Relaxed structures: YSc2In3Se6

In YSc2In3Se6, every Se atom was replaced by S or Te. Each began in the structure of YSc2In3Se6, and the atoms and the lattice relaxed within its symmetry.

YSc2In3Se6 (C2/m), relaxed in vdW-DF-cx (SIESTA):
{"group": "C2/m", "cell": {"a": 6.859, "b": 11.865, "c": 7.987, "beta": 106.59}, "sites": [["In", "2d", 0, 0.5, 0.5], ["In", "4h", 0, 0.1618, 0.5], ["Sc", "4g", 0, 0.333, 0], ["Se", "4i", 0.22, 0.5, 0.1994], ["Se", "8j", 0.2412, 0.1732, 0.2041], ["Y", "2a", 0, 0, 0]]}

YSc2In3S6 (C2/m), relaxed in vdW-DF-cx (SIESTA):
{"group": "C2/m", "cell": {"a": 6.567, "b": 11.36, "c": 7.709, "beta": 106.44}, "sites": [["In", "2d", 0, 0.5, 0.5], ["In", "4h", 0, 0.1626, 0.5], ["S", "4i", 0.2176, 0.5, 0.1949], ["S", "8j", 0.2398, 0.1736, 0.1991], ["Sc", "4g", 0, 0.3332, 0], ["Y", "2a", 0, 0, 0]]}

YSc2In3Te6 (C2/m), relaxed in vdW-DF-cx (SIESTA):
{"group": "C2/m", "cell": {"a": 7.331, "b": 12.674, "c": 8.353, "beta": 106.94}, "sites": [["In", "2d", 0, 0.5, 0.5], ["In", "4h", 0, 0.1612, 0.5], ["Sc", "4g", 0, 0.3323, 0], ["Te", "4i", 0.2246, 0.5, 0.21], ["Te", "8j", 0.2443, 0.1722, 0.2152], ["Y", "2a", 0, 0, 0]]}

YSc2In3S6 (C2/m), held on the lattice of YSc2In3Se6, relaxed in r2SCAN (our DFT code):
{"group": "C2/m", "cell": {"a": 6.927, "b": 11.981, "c": 8.007, "beta": 106.71}, "sites": [["In", "2d", 0, 0.5, 0.5], ["In", "4h", 0, 0.168, 0.5], ["S", "4i", 0.2146, 0.5, 0.184], ["S", "8j", 0.2355, 0.1735, 0.1869], ["Sc", "4g", 0, 0.334, 0], ["Y", "2a", 0, 0, 0]]}

YSc2In3S6 (C2/m), held on the lattice of YSc2In3Se6, relaxed in PBEsol (our DFT code):
{"group": "C2/m", "cell": {"a": 6.804, "b": 11.767, "c": 7.885, "beta": 106.66}, "sites": [["In", "2d", 0, 0.5, 0.5], ["In", "4h", 0, 0.1659, 0.5], ["S", "4i", 0.2156, 0.5, 0.1876], ["S", "8j", 0.2368, 0.1736, 0.1905], ["Sc", "4g", 0, 0.3337, 0], ["Y", "2a", 0, 0, 0]]}

YSc2In3S6 (C2/m), held on the lattice of YSc2In3Se6, relaxed in vdW-DF-cx (SIESTA):
{"group": "C2/m", "cell": {"a": 6.86, "b": 11.865, "c": 7.987, "beta": 106.6}, "sites": [["In", "2d", 0, 0.5, 0.5], ["In", "4h", 0, 0.1655, 0.5], ["S", "4i", 0.2154, 0.5, 0.1858], ["S", "8j", 0.236, 0.1734, 0.1884], ["Sc", "4g", 0, 0.3337, 0], ["Y", "2a", 0, 0, 0]]}
